Relaxed structures from a DFT study of these cases:
- a single Mo adatom on Ru(0001), with a quarter layer of O in hcp hollows (2×2)
- a 2-atom Mo cluster on Ru(0001), with a quarter layer of O in hcp hollows (2×2)
- a 3-atom Mo cluster on Ru(0001), with a quarter layer of O in hcp hollows (2×2)
- a 4-atom Mo cluster on Ru(0001), with a quarter layer of O in hcp hollows (2×2)
- a 5-atom Mo cluster on Ru(0001), with a quarter layer of O in hcp hollows (2×2)
- a 6-atom Mo cluster on Ru(0001), with a quarter layer of O in hcp hollows (2×2)

They can include metastable forms and reference structures, such as a clean host or a free molecule. Learned potentials proposed many of the starting structures, and made any amorphous part.

A slab (Mo6O4Ru64), relaxed in PBEsol with the first 32 atoms held:
74
Lattice="10.788 0 0 -5.394 9.3427 0 0 0 26" pbc="T T F"
Ru -0.004 1.56 2
Ru 2.693 1.56 2
Ru 5.39 1.56 2
Ru 8.087 1.56 2
Ru -1.353 3.896 2
Ru 1.344 3.896 2
Ru 4.041 3.896 2
Ru 6.738 3.896 2
Ru -2.701 6.231 2
Ru -0.004 6.231 2
Ru 2.693 6.231 2
Ru 5.39 6.231 2
Ru -4.05 8.567 2
Ru -1.353 8.567 2
Ru 1.344 8.567 2
Ru 4.041 8.567 2
Ru 1.344 0.781 4.126
Ru 4.041 0.781 4.126
Ru 6.738 0.781 4.126
Ru 9.435 0.781 4.126
Ru -0.004 3.117 4.126
Ru 2.693 3.117 4.126
Ru 5.39 3.117 4.126
Ru 8.087 3.117 4.126
Ru -1.353 5.453 4.126
Ru 1.344 5.453 4.126
Ru 4.041 5.453 4.126
Ru 6.738 5.453 4.126
Ru -2.701 7.788 4.126
Ru -0.004 7.788 4.126
Ru 2.693 7.788 4.126
Ru 5.39 7.788 4.126
Ru 5.38 1.53 6.218
Ru 0.012 1.568 6.213
Ru 8.058 1.552 6.227
Ru -1.337 3.907 6.241
Ru 4.01 3.874 6.181
Ru 6.737 3.885 6.214
Ru -2.687 6.237 6.212
Ru 2.671 6.247 6.231
Ru 5.42 6.236 6.19
Ru -4.041 8.583 6.25
Ru 4.027 8.581 6.23
Ru 2.696 1.547 6.26
Ru 1.345 3.907 6.263
Ru 0 6.216 6.266
Ru -1.363 8.574 6.267
Ru 1.365 8.571 6.254
Ru 4.113 5.449 8.224
Ru 9.391 0.814 8.278
Ru 2.683 3.131 8.345
Ru 5.362 3.135 8.274
Ru 8.071 3.105 8.297
Ru 6.753 5.405 8.302
Ru -0.012 7.777 8.269
Ru 3.996 0.747 8.382
Ru 1.402 0.776 8.448
Ru 6.805 0.75 8.359
Ru -0.009 3.212 8.353
Ru -1.31 5.406 8.351
Ru 1.358 5.471 8.397
Ru 5.34 7.719 8.395
Ru -2.685 7.828 8.396
Ru 2.647 7.837 8.474
O 5.475 1.53 9.652
O -0.074 1.623 9.667
O -2.665 6.217 9.749
O 2.121 6.601 10.086
Mo 4.056 4.172 10.371
Mo 4.035 6.675 10.468
Mo -4.192 8.237 10.522
Mo 6.299 3.336 10.58
Mo 4.623 9.237 10.551
Mo 6.487 5.585 10.837

A slab (Mo6O4Ru64), relaxed in RPBE with the first 32 atoms held:
74
Lattice="10.788 0 0 -5.394 9.3427 0 0 0 26" pbc="T T F"
Ru -0.004 1.56 2
Ru 2.693 1.56 2
Ru 5.39 1.56 2
Ru 8.087 1.56 2
Ru -1.353 3.896 2
Ru 1.344 3.896 2
Ru 4.041 3.896 2
Ru 6.738 3.896 2
Ru -2.701 6.231 2
Ru -0.004 6.231 2
Ru 2.693 6.231 2
Ru 5.39 6.231 2
Ru -4.05 8.567 2
Ru -1.353 8.567 2
Ru 1.344 8.567 2
Ru 4.041 8.567 2
Ru 1.344 0.781 4.126
Ru 4.041 0.781 4.126
Ru 6.738 0.781 4.126
Ru 9.435 0.781 4.126
Ru -0.004 3.117 4.126
Ru 2.693 3.117 4.126
Ru 5.39 3.117 4.126
Ru 8.087 3.117 4.126
Ru -1.353 5.453 4.126
Ru 1.344 5.453 4.126
Ru 4.041 5.453 4.126
Ru 6.738 5.453 4.126
Ru -2.701 7.788 4.126
Ru -0.004 7.788 4.126
Ru 2.693 7.788 4.126
Ru 5.39 7.788 4.126
Ru -2.693 6.226 6.228
Ru 2.695 1.54 6.333
Ru 8.068 1.54 6.306
Ru 0.006 1.558 6.25
Ru 5.389 1.56 6.276
Ru -1.341 3.911 6.296
Ru 1.333 3.902 6.302
Ru 4.059 3.903 6.333
Ru 6.711 3.886 6.306
Ru -0.012 6.213 6.296
Ru 2.699 6.224 6.25
Ru 5.377 6.221 6.304
Ru -4.047 8.584 6.304
Ru -1.359 8.595 6.307
Ru 1.352 8.593 6.306
Ru 4.042 8.566 6.311
Ru 8.103 3.124 8.347
Ru -0.002 7.771 8.347
Ru 9.416 0.835 8.449
Ru 2.676 3.126 8.372
Ru -0.01 3.155 8.417
Ru -1.332 5.44 8.428
Ru 1.309 5.438 8.417
Ru 6.752 5.399 8.444
Ru -2.648 7.803 8.444
Ru 2.636 7.778 8.449
Ru 3.979 0.738 8.483
Ru 6.832 0.727 8.491
Ru 5.396 3.192 8.483
Ru 5.421 7.77 8.528
Ru 1.394 0.801 8.603
Ru 4.049 5.4 8.603
O 5.402 1.553 9.646
O -0.054 1.715 9.939
O 2.533 6.197 9.939
O -2.786 6.28 9.917
Mo 4.032 8.572 10.528
Mo 5.698 6.183 10.628
Mo -3.854 8.325 10.628
Mo 0.196 0.651 11.74
Mo 3.58 6.513 11.74
Mo 5.141 7.933 12.881

A slab (Mo6O4Ru64), relaxed in PBEsol with the first 32 atoms held:
74
Lattice="10.788 0 0 -5.394 9.3427 0 0 0 26" pbc="T T F"
Ru -0.004 1.56 2
Ru 2.693 1.56 2
Ru 5.39 1.56 2
Ru 8.087 1.56 2
Ru -1.353 3.896 2
Ru 1.344 3.896 2
Ru 4.041 3.896 2
Ru 6.738 3.896 2
Ru -2.701 6.231 2
Ru -0.004 6.231 2
Ru 2.693 6.231 2
Ru 5.39 6.231 2
Ru -4.05 8.567 2
Ru -1.353 8.567 2
Ru 1.344 8.567 2
Ru 4.041 8.567 2
Ru 1.344 0.781 4.126
Ru 4.041 0.781 4.126
Ru 6.738 0.781 4.126
Ru 9.435 0.781 4.126
Ru -0.004 3.117 4.126
Ru 2.693 3.117 4.126
Ru 5.39 3.117 4.126
Ru 8.087 3.117 4.126
Ru -1.353 5.453 4.126
Ru 1.344 5.453 4.126
Ru 4.041 5.453 4.126
Ru 6.738 5.453 4.126
Ru -2.701 7.788 4.126
Ru -0.004 7.788 4.126
Ru 2.693 7.788 4.126
Ru 5.39 7.788 4.126
Ru 8.065 1.54 6.247
Ru 0.008 1.558 6.201
Ru 5.389 1.56 6.231
Ru -1.339 3.914 6.246
Ru 1.329 3.904 6.249
Ru 6.708 3.882 6.245
Ru -2.69 6.225 6.18
Ru -0.013 6.21 6.246
Ru 2.7 6.221 6.202
Ru 5.376 6.215 6.239
Ru -4.043 8.587 6.238
Ru -1.356 8.599 6.246
Ru 1.351 8.595 6.247
Ru 4.038 8.569 6.248
Ru 2.696 1.538 6.273
Ru 4.062 3.903 6.273
Ru 9.409 0.843 8.338
Ru 2.676 3.126 8.276
Ru 8.103 3.126 8.253
Ru -0.01 3.164 8.326
Ru -1.333 5.441 8.338
Ru 1.3 5.434 8.327
Ru 6.75 5.391 8.327
Ru -2.642 7.809 8.326
Ru -0.004 7.77 8.253
Ru 2.627 7.78 8.338
Ru 3.972 0.732 8.37
Ru 6.84 0.723 8.373
Ru 5.397 3.202 8.37
Ru 5.426 7.768 8.389
Ru 1.397 0.797 8.464
Ru 4.054 5.4 8.464
O 5.404 1.552 9.463
O -2.803 6.29 9.736
O -0.037 1.685 9.75
O 2.568 6.197 9.75
Mo 4.029 8.574 10.337
Mo 5.693 6.194 10.447
Mo -3.866 8.323 10.447
Mo 0.194 0.637 11.521
Mo 3.591 6.521 11.521
Mo 5.14 7.934 12.633
